Crystal record: La2WN4 (Fddd)

The starting structure is a guess, made by putting other elements into another crystal's structure, and relaxing or resizing it with learned potentials.

How was it computed?
Structure relaxed by HSE06 in a DFT program. Also run on that structure: r2SCAN+SOC. Relaxed separately: r2SCAN and the machine-learned potential PET-MAD-S 1.6+D3(BJ).

Computing times, on virtual CPUs of a shared Intel Xeon server
Method | k-points | One run
HSE06 | 5×5×5 | 2 min on 4 CPUs
r2SCAN | 5×5×5 | 2.5 min on 1 CPU
r2SCAN+SOC | 5×5×5 | 4.8 min on 2 CPUs
PET-MAD-S 1.6+D3(BJ) | n/a | under 1 s on 1 CPU
One run is the wall time to compute the 14-atom cell from scratch, at fixed geometry with those k-points, plus any analysis of its bands, orbitals and charges, which differs between methods.

Where are the atoms?
The crystal is orthorhombic, Fddd (No. 70, origin choice 1), with a = 6.751 Å, b = 10.667 Å, c = 13.170 Å. Its sites are N 32h (0.343, 0.1120, 0.0725); La 16f (0, 0.1891, 0); W 8b (0, 0, 1/2). La has 6 N at 2.48 to 2.64 Å; W has 4 N at 1.86 Å.

What does the calculation predict?
Property | Method and value
Band gap (eV) | HSE06 gives 2.41, r2SCAN gives 1.85, r2SCAN+SOC gives 1.85
Formation energy (eV/atom) | HSE06 gives −1.240, r2SCAN gives −1.411, PET-MAD-S 1.6+D3(BJ) gives −1.482
Volume per atom (Å³) | HSE06 gives 16.94, r2SCAN gives 17.06, PET-MAD-S 1.6+D3(BJ) gives 16.80
Bulk modulus (GPa) | PET-MAD-S 1.6+D3(BJ) gives 126
Harmonic-mean electron mass (m_e) | r2SCAN gives 0.443, r2SCAN+SOC gives 0.440
Harmonic-mean hole mass (m_e) | r2SCAN gives 1.34
Shear modulus (GPa) | PET-MAD-S 1.6+D3(BJ) gives 36

In HSE06 the gap is indirect.

What is known of its stability?
At 0 K, PBEsol in a DFT program finds no imaginary vibration at the zone centre.